Relaxed crystal structures

CaLaCrVO6 (Pc), relaxed in r2SCAN:
{"group": "Pc", "cell": {"a": 5.389, "b": 5.407, "c": 9.395, "beta": 124.65}, "sites": [["Ca", "2a", 0, 0.2138, 0], ["La", "2a", 0.4897, 0.2718, 0.4976], ["Cr", "2a", 0.7428, 0.2517, 0.2482], ["V", "2a", 0.2451, 0.251, 0.7503], ["O", "2a", 0.0003, 0.4595, 0.7831], ["O", "2a", 0.056, 0.0306, 0.2824], ["O", "2a", 0.4182, 0.4663, 0.2103], ["O", "2a", 0.4867, 0.0336, 0.7213], ["O", "2a", 0.5622, 0.2599, 0.9985], ["O", "2a", 0.9332, 0.2333, 0.5003]]}

Ca2Mn3O8 (C2/m), relaxed in HSE06:
{"group": "C2/m", "cell": {"a": 11.01, "b": 5.813, "c": 4.925, "beta": 109.61}, "sites": [["Ca", "4i", 0.2759, 0, 0.8342], ["Mn", "2a", 0, 0, 0], ["Mn", "4h", 0, 0.2593, 0.5], ["O", "4i", 0.0955, 0, 0.401], ["O", "4i", 0.3983, 0, 0.5408], ["O", "8j", 0.0997, 0.2215, 0.8899]]}

Ca2BiGaO6 (P21/c), relaxed in r2SCAN:
{"group": "P2_1/n", "cell": {"a": 5.488, "b": 5.65, "c": 7.842, "beta": 89.6}, "sites": [["Ca", "4e", 0.985, 0.0554, 0.2488], ["Ga", "2c", 0, 0.5, 0], ["Bi", "2b", 0.5, 0, 0], ["O", "4e", 0.1023, 0.4631, 0.2424], ["O", "4e", 0.7056, 0.3045, 0.0529], ["O", "4e", 0.191, 0.2084, 0.9464]]}
